Relaxed structures from a DFT study of MeSH adsorbed on α-quartz SiO2(0001) with 9.7 geminal silanols per nm²

They can include metastable forms and reference structures, such as a clean host or a free molecule. Learned potentials proposed many of the starting structures, and made any amorphous part.

A slab (CH32O84SSi35), relaxed in r2SCAN+rVV10 with the first 56 atoms held:
153
Lattice="12.8783 0 0 -6.4392 11.153 0 0 0 30" pbc="T T F"
O 4.898 0.035 5
H 0.004 0.703 5.009
O 0.299 1.628 5
H 8.283 2.296 5.009
O 8.578 3.221 5
H 3.683 3.89 5.009
O 3.978 4.815 5
H -0.916 5.483 5.009
O -0.621 6.408 5
H 7.363 7.076 5.009
O 7.658 8.001 5
H 2.764 8.669 5.009
O 3.058 9.595 5
H -1.836 10.263 5.009
H 6.634 0.006 5.192
H 2.035 1.599 5.192
H 10.314 3.192 5.192
H 5.714 4.786 5.192
H 1.115 6.379 5.192
H -3.485 7.972 5.192
H 4.794 9.565 5.192
O 7.541 0.274 5.441
O 2.942 1.867 5.441
O -1.658 3.46 5.441
O 6.621 5.053 5.441
O 2.022 6.647 5.441
O -2.578 8.24 5.441
O 5.701 9.833 5.441
Si 4.106 0.968 6.098
Si -0.493 2.562 6.098
Si 7.786 4.155 6.098
Si 3.187 5.748 6.098
Si -1.413 7.341 6.098
Si 6.866 8.935 6.098
Si 2.267 10.528 6.098
O 9.677 0.513 6.697
O 5.077 2.107 6.697
O 0.478 3.7 6.697
O 8.757 5.293 6.697
O 4.157 6.887 6.697
O -0.442 8.48 6.697
O -5.042 10.073 6.697
O -0.869 1.538 7.291
O 7.41 3.131 7.291
O 2.81 4.724 7.291
O -1.789 6.317 7.291
O 6.49 7.911 7.291
O 1.891 9.504 7.291
O -2.709 11.097 7.291
Si 10.744 0.739 7.89
Si 6.144 2.333 7.89
Si 1.545 3.926 7.89
Si -3.054 5.519 7.89
Si 5.224 7.113 7.89
Si 0.625 8.706 7.89
Si -3.974 10.299 7.89
O 6.611 0.913 8.487
O 2.025 2.511 8.491
O 10.319 4.096 8.461
O 5.691 5.694 8.494
O 1.101 7.295 8.505
O -3.508 8.876 8.483
O 4.775 10.47 8.478
O 10.056 1.568 9.089
O 5.465 3.166 9.098
O 0.864 4.764 9.09
O 9.147 6.346 9.098
O 4.541 7.945 9.094
O -0.062 9.551 9.092
O -4.64 11.14 9.1
Si 1.757 1.482 9.708
Si 10.016 3.069 9.669
Si 5.413 4.659 9.705
Si 0.826 6.251 9.71
Si -3.778 7.843 9.695
Si 4.5 9.44 9.691
Si -0.095 11.043 9.707
O 8.55 3.307 10.293
O 4.914 0.127 10.422
O 0.298 1.693 10.371
O 3.957 4.854 10.374
O -0.635 6.456 10.37
O 7.64 8.037 10.358
O 3.051 9.646 10.372
O 7.499 0.129 10.815
O 2.892 1.725 10.836
O -1.747 3.287 10.815
O 6.543 4.891 10.839
O 1.96 6.469 10.844
O -2.637 8.084 10.816
O 5.646 9.682 10.804
Si 7.868 4.206 11.448
Si 4.184 1.056 11.533
Si -0.433 2.629 11.47
Si 3.25 5.764 11.51
Si -1.341 7.396 11.48
Si 6.938 8.986 11.463
Si 2.35 10.591 11.481
O 9.862 0.527 11.988
O 0.595 3.764 11.963
O 8.93 5.304 11.963
O 4.325 6.848 12.029
O -0.262 8.484 11.982
O -4.854 10.069 11.954
O 5.224 2.148 12.102
O 7.486 3.307 12.729
O 3.701 0.199 12.818
O -0.858 1.791 12.788
O 2.794 4.909 12.803
O -1.798 6.571 12.792
O 6.48 8.173 12.78
O 1.892 9.765 12.793
Si 10.778 0.88 13.278
Si 6.233 2.482 13.331
Si 1.494 4.07 13.279
Si -3.052 5.664 13.266
Si 5.254 7.25 13.295
Si 0.651 8.846 13.272
Si -3.977 10.417 13.271
O 6.914 1.2 14.048
O 2.052 2.771 14.043
O -2.316 4.417 13.989
O 6.039 6.043 14.025
O 1.393 7.61 14
O -3.22 9.176 13.983
O 5.082 10.776 13.978
H 6.517 0.31 14.148
H 1.649 1.884 14.081
H 10.159 3.547 14.175
H 5.691 5.143 14.22
H 0.99 6.729 14.164
H -3.623 8.301 14.161
H -1.242 9.545 14.243
H 4.671 9.907 14.167
H -5.9 11.045 14.245
O 1.491 0.111 14.28
H 8.908 1.558 14.307
O 9.859 1.764 14.303
H -0.34 4.849 14.291
O 0.611 5.049 14.256
H 7.938 6.376 14.255
O 8.897 6.564 14.265
H 3.374 7.963 14.284
O 4.328 8.157 14.295
O -0.289 9.745 14.272
O 5.509 3.478 14.391
H 4.257 0.586 15.247
H 5.043 3.132 15.193
H 2.883 2.627 16.145
C 4.174 0.635 16.331
H 3.338 0.027 16.668
H 5.097 0.268 16.775
S 3.979 2.355 16.876

A slab (CH32O84SSi35), relaxed in r2SCAN+rVV10 with the first 56 atoms held:
153
Lattice="12.8783 0 0 -6.4392 11.153 0 0 0 30" pbc="T T F"
O 4.898 0.035 5
H 0.004 0.703 5.009
O 0.299 1.628 5
H 8.283 2.296 5.009
O 8.578 3.221 5
H 3.683 3.89 5.009
O 3.978 4.815 5
H -0.916 5.483 5.009
O -0.621 6.408 5
H 7.363 7.076 5.009
O 7.658 8.001 5
H 2.764 8.669 5.009
O 3.058 9.595 5
H -1.836 10.263 5.009
H 6.634 0.006 5.192
H 2.035 1.599 5.192
H 10.314 3.192 5.192
H 5.714 4.786 5.192
H 1.115 6.379 5.192
H -3.485 7.972 5.192
H 4.794 9.565 5.192
O 7.541 0.274 5.441
O 2.942 1.867 5.441
O -1.658 3.46 5.441
O 6.621 5.053 5.441
O 2.022 6.647 5.441
O -2.578 8.24 5.441
O 5.701 9.833 5.441
Si 4.106 0.968 6.098
Si -0.493 2.562 6.098
Si 7.786 4.155 6.098
Si 3.187 5.748 6.098
Si -1.413 7.341 6.098
Si 6.866 8.935 6.098
Si 2.267 10.528 6.098
O 9.677 0.513 6.697
O 5.077 2.107 6.697
O 0.478 3.7 6.697
O 8.757 5.293 6.697
O 4.157 6.887 6.697
O -0.442 8.48 6.697
O -5.042 10.073 6.697
O -0.869 1.538 7.291
O 7.41 3.131 7.291
O 2.81 4.724 7.291
O -1.789 6.317 7.291
O 6.49 7.911 7.291
O 1.891 9.504 7.291
O -2.709 11.097 7.291
Si 10.744 0.739 7.89
Si 6.144 2.333 7.89
Si 1.545 3.926 7.89
Si -3.054 5.519 7.89
Si 5.224 7.113 7.89
Si 0.625 8.706 7.89
Si -3.974 10.299 7.89
O 6.611 0.914 8.488
O 2.026 2.51 8.489
O 10.314 4.096 8.466
O 5.692 5.693 8.491
O 1.1 7.293 8.499
O -3.506 8.877 8.484
O 4.777 10.472 8.482
O 10.054 1.568 9.089
O 5.465 3.166 9.097
O 0.864 4.763 9.091
O 9.147 6.348 9.098
O 4.544 7.946 9.095
O -0.059 9.549 9.093
O -4.643 11.14 9.099
Si 1.757 1.481 9.706
Si 10.015 3.068 9.674
Si 5.413 4.66 9.702
Si 0.826 6.252 9.706
Si -3.775 7.844 9.697
Si 4.505 9.44 9.695
Si -0.093 11.041 9.708
O 8.55 3.302 10.306
O 4.914 0.118 10.419
O 0.3 1.697 10.373
O 3.957 4.858 10.371
O -0.634 6.457 10.368
O 7.645 8.041 10.364
O 3.055 9.644 10.375
O 7.502 0.127 10.815
O 2.895 1.721 10.832
O -1.746 3.287 10.817
O 6.545 4.894 10.834
O 1.961 6.477 10.836
O -2.634 8.085 10.817
O 5.65 9.68 10.811
Si 4.188 1.053 11.527
Si -0.429 2.635 11.471
Si 7.867 4.213 11.452
Si 3.252 5.775 11.503
Si -1.338 7.396 11.48
Si 6.942 8.985 11.472
Si 2.354 10.59 11.483
O 9.869 0.524 11.99
O 0.594 3.775 11.961
O 8.931 5.312 11.961
O 4.327 6.861 12.018
O -0.259 8.484 11.983
O -4.854 10.071 11.97
O 5.236 2.148 12.076
O 7.477 3.333 12.745
O 3.713 0.204 12.82
O -0.851 1.794 12.79
O 2.795 4.927 12.799
O -1.794 6.571 12.793
O 6.485 8.164 12.786
O 1.894 9.764 12.795
Si 10.786 0.88 13.278
Si 6.23 2.478 13.317
Si 1.502 4.08 13.275
Si -3.049 5.664 13.265
Si 5.25 7.248 13.292
Si 0.653 8.845 13.274
Si -3.959 10.418 13.275
O 6.928 1.189 14.009
O 2.084 2.779 14.011
O -2.317 4.415 13.985
O 6.02 6.028 14.019
O 1.392 7.611 14.005
O -3.194 9.175 13.978
O 5.092 10.778 13.981
H 6.521 0.304 14.109
H 1.648 1.915 14.095
H 10.159 3.545 14.169
H 5.652 5.141 14.228
H 0.991 6.728 14.166
H -3.601 8.304 14.165
H -1.245 9.549 14.232
H 4.677 9.91 14.167
O 1.52 0.1 14.306
H 8.91 1.556 14.29
O 9.862 1.762 14.301
H -0.338 4.849 14.285
O 0.613 5.05 14.256
H 7.945 6.376 14.258
O 8.903 6.565 14.268
H 3.373 7.964 14.284
O 4.327 8.158 14.293
O -0.29 9.745 14.272
H -5.871 11.037 14.281
O 5.482 3.438 14.396
H 4.879 3.006 15.047
H 3.112 1.06 15.875
H 5.603 0.222 16.413
S 3.848 1.896 16.625
C 5.063 0.692 17.232
H 5.768 1.252 17.843
H -1.861 11.093 17.849

A slab (CH32O84SSi35), relaxed in r2SCAN+rVV10 with the first 56 atoms held:
153
Lattice="12.8783 0 0 -6.4392 11.153 0 0 0 30" pbc="T T F"
O 4.898 0.035 5
H 0.004 0.703 5.009
O 0.299 1.628 5
H 8.283 2.296 5.009
O 8.578 3.221 5
H 3.683 3.89 5.009
O 3.978 4.815 5
H -0.916 5.483 5.009
O -0.621 6.408 5
H 7.363 7.076 5.009
O 7.658 8.001 5
H 2.764 8.669 5.009
O 3.058 9.595 5
H -1.836 10.263 5.009
H 6.634 0.006 5.192
H 2.035 1.599 5.192
H 10.314 3.192 5.192
H 5.714 4.786 5.192
H 1.115 6.379 5.192
H -3.485 7.972 5.192
H 4.794 9.565 5.192
O 7.541 0.274 5.441
O 2.942 1.867 5.441
O -1.658 3.46 5.441
O 6.621 5.053 5.441
O 2.022 6.647 5.441
O -2.578 8.24 5.441
O 5.701 9.833 5.441
Si 4.106 0.968 6.098
Si -0.493 2.562 6.098
Si 7.786 4.155 6.098
Si 3.187 5.748 6.098
Si -1.413 7.341 6.098
Si 6.866 8.935 6.098
Si 2.267 10.528 6.098
O 9.677 0.513 6.697
O 5.077 2.107 6.697
O 0.478 3.7 6.697
O 8.757 5.293 6.697
O 4.157 6.887 6.697
O -0.442 8.48 6.697
O -5.042 10.073 6.697
O -0.869 1.538 7.291
O 7.41 3.131 7.291
O 2.81 4.724 7.291
O -1.789 6.317 7.291
O 6.49 7.911 7.291
O 1.891 9.504 7.291
O -2.709 11.097 7.291
Si 10.744 0.739 7.89
Si 6.144 2.333 7.89
Si 1.545 3.926 7.89
Si -3.054 5.519 7.89
Si 5.224 7.113 7.89
Si 0.625 8.706 7.89
Si -3.974 10.299 7.89
O 6.612 0.914 8.488
O 2.025 2.511 8.492
O 10.32 4.096 8.459
O 5.689 5.694 8.496
O 1.102 7.295 8.503
O -3.509 8.875 8.483
O 4.776 10.47 8.479
O 10.053 1.567 9.088
O 5.465 3.166 9.097
O 0.864 4.764 9.09
O 9.147 6.346 9.099
O 4.543 7.946 9.095
O -0.062 9.551 9.092
O -4.641 11.14 9.099
Si 1.756 1.481 9.708
Si 10.013 3.069 9.665
Si 5.412 4.658 9.706
Si 0.827 6.252 9.709
Si -3.777 7.843 9.697
Si 4.504 9.441 9.693
Si -0.096 11.042 9.708
O 8.546 3.31 10.285
O 4.912 0.126 10.42
O 0.295 1.691 10.368
O 3.956 4.852 10.377
O -0.633 6.458 10.371
O 7.644 8.04 10.365
O 3.055 9.646 10.375
O 7.498 0.124 10.816
O 2.89 1.723 10.838
O -1.753 3.284 10.814
O 6.541 4.891 10.842
O 1.961 6.472 10.842
O -2.634 8.086 10.815
O 5.651 9.685 10.804
Si 7.868 4.206 11.445
Si 4.184 1.055 11.532
Si -0.438 2.626 11.466
Si 3.248 5.764 11.51
Si -1.339 7.398 11.481
Si 6.942 8.992 11.468
Si 2.35 10.589 11.483
O 9.859 0.528 11.991
O 0.587 3.766 11.953
O 8.93 5.303 11.961
O 4.326 6.843 12.035
O -0.262 8.486 11.986
O -4.852 10.074 11.964
O 5.227 2.151 12.091
O 7.49 3.303 12.725
O 3.71 0.203 12.822
O -0.859 1.791 12.787
O 2.783 4.912 12.803
O -1.799 6.571 12.791
O 6.476 8.179 12.783
O 1.896 9.761 12.795
Si 10.776 0.882 13.28
Si 6.235 2.476 13.322
Si 1.481 4.069 13.272
Si -3.052 5.664 13.265
Si 5.255 7.251 13.298
Si 0.649 8.849 13.277
Si -3.968 10.425 13.279
O 6.916 1.198 14.04
O 2.043 2.776 14.038
O -2.313 4.418 13.986
O 6.042 6.049 14.036
O 1.389 7.608 14.002
O -3.215 9.178 13.984
O 5.079 10.777 13.98
H 1.658 1.88 14.081
H 6.508 0.317 14.17
H 10.162 3.547 14.174
H 5.714 5.133 14.197
H 0.979 6.729 14.156
H -3.623 8.308 14.169
H 4.666 9.912 14.173
O 1.503 0.125 14.284
H 8.909 1.56 14.312
O 9.86 1.767 14.305
H -0.357 4.848 14.276
O 0.596 5.046 14.251
H 7.937 6.375 14.252
O 8.896 6.56 14.266
H 3.366 7.964 14.27
O 4.322 8.147 14.304
H -1.238 9.554 14.264
O -0.283 9.748 14.279
H -5.886 11.053 14.258
O 5.515 3.488 14.37
H 5.011 3.187 15.164
H 3.431 5.09 15.364
H 2.802 2.687 16.191
C 3.386 4.973 16.445
H 2.405 5.261 16.813
S 3.774 3.262 16.921
H 4.147 5.604 16.902

A slab (CH32O84SSi35), relaxed in r2SCAN+rVV10 with the first 56 atoms held:
153
Lattice="12.8783 0 0 -6.4392 11.153 0 0 0 30" pbc="T T F"
O 4.898 0.035 5
H 0.004 0.703 5.009
O 0.299 1.628 5
H 8.283 2.296 5.009
O 8.578 3.221 5
H 3.683 3.89 5.009
O 3.978 4.815 5
H -0.916 5.483 5.009
O -0.621 6.408 5
H 7.363 7.076 5.009
O 7.658 8.001 5
H 2.764 8.669 5.009
O 3.058 9.595 5
H -1.836 10.263 5.009
H 6.634 0.006 5.192
H 2.035 1.599 5.192
H 10.314 3.192 5.192
H 5.714 4.786 5.192
H 1.115 6.379 5.192
H -3.485 7.972 5.192
H 4.794 9.565 5.192
O 7.541 0.274 5.441
O 2.942 1.867 5.441
O -1.658 3.46 5.441
O 6.621 5.053 5.441
O 2.022 6.647 5.441
O -2.578 8.24 5.441
O 5.701 9.833 5.441
Si 4.106 0.968 6.098
Si -0.493 2.562 6.098
Si 7.786 4.155 6.098
Si 3.187 5.748 6.098
Si -1.413 7.341 6.098
Si 6.866 8.935 6.098
Si 2.267 10.528 6.098
O 9.677 0.513 6.697
O 5.077 2.107 6.697
O 0.478 3.7 6.697
O 8.757 5.293 6.697
O 4.157 6.887 6.697
O -0.442 8.48 6.697
O -5.042 10.073 6.697
O -0.869 1.538 7.291
O 7.41 3.131 7.291
O 2.81 4.724 7.291
O -1.789 6.317 7.291
O 6.49 7.911 7.291
O 1.891 9.504 7.291
O -2.709 11.097 7.291
Si 10.744 0.739 7.89
Si 6.144 2.333 7.89
Si 1.545 3.926 7.89
Si -3.054 5.519 7.89
Si 5.224 7.113 7.89
Si 0.625 8.706 7.89
Si -3.974 10.299 7.89
O 6.611 0.914 8.488
O 2.027 2.511 8.49
O 10.312 4.096 8.466
O 5.692 5.692 8.489
O 1.1 7.292 8.497
O -3.506 8.877 8.484
O 4.78 10.473 8.485
O 10.051 1.568 9.087
O 5.465 3.166 9.097
O 0.862 4.763 9.09
O 9.148 6.348 9.098
O 4.545 7.946 9.095
O -0.059 9.549 9.093
O -4.642 11.14 9.1
Si 1.759 1.481 9.707
Si 10.01 3.067 9.673
Si 5.413 4.66 9.701
Si 0.824 6.252 9.705
Si -3.775 7.844 9.697
Si 4.505 9.44 9.695
Si -0.092 11.041 9.709
O 8.546 3.301 10.307
O 4.914 0.118 10.419
O 0.3 1.696 10.371
O 3.957 4.858 10.369
O -0.635 6.46 10.368
O 7.646 8.042 10.365
O 3.054 9.644 10.372
O 7.502 0.125 10.815
O 2.895 1.721 10.834
O -1.751 3.284 10.816
O 6.546 4.899 10.832
O 1.959 6.476 10.835
O -2.635 8.086 10.818
O 5.647 9.675 10.815
Si 4.189 1.052 11.529
Si -0.433 2.632 11.468
Si 7.865 4.215 11.451
Si 3.25 5.775 11.5
Si -1.338 7.399 11.481
Si 6.94 8.982 11.476
Si 2.354 10.588 11.482
O 9.871 0.521 11.988
O 0.588 3.778 11.954
O 8.934 5.311 11.958
O 4.323 6.861 12.017
O -0.261 8.487 11.987
O -4.86 10.069 11.977
O 5.238 2.146 12.078
O 7.471 3.343 12.748
O 3.713 0.201 12.82
O -0.85 1.792 12.788
O 2.793 4.925 12.796
O -1.792 6.569 12.793
O 6.486 8.153 12.786
O 1.9 9.757 12.793
Si 10.787 0.879 13.277
Si 6.237 2.469 13.319
Si 1.501 4.072 13.264
Si -3.046 5.661 13.263
Si 5.248 7.242 13.292
Si 0.655 8.845 13.276
Si -3.96 10.417 13.279
O 6.958 1.182 13.986
O 2.085 2.771 13.997
O -2.31 4.411 13.979
O 6.01 6.016 14.018
O 1.397 7.603 13.995
O -3.201 9.172 13.982
O 5.094 10.777 13.981
H 1.663 1.897 14.073
H 6.541 0.312 14.152
H 10.163 3.541 14.165
H 5.639 5.133 14.231
H 0.991 6.725 14.162
H -3.609 8.302 14.17
H 4.679 9.91 14.168
O 1.522 0.109 14.306
H 8.912 1.553 14.294
O 9.864 1.761 14.299
H -0.336 4.836 14.283
O 0.618 5.029 14.266
H 7.948 6.363 14.26
O 8.904 6.555 14.27
H 3.371 7.964 14.277
O 4.327 8.15 14.296
H -1.228 9.549 14.265
O -0.274 9.742 14.283
H -5.869 11.044 14.279
O 5.479 3.408 14.411
H 4.939 2.946 15.094
H 3.097 1.143 15.951
H 2.463 3.638 16.381
S 3.991 1.792 16.717
C 2.891 3.138 17.245
H 3.509 3.835 17.808
H 2.107 2.754 17.893
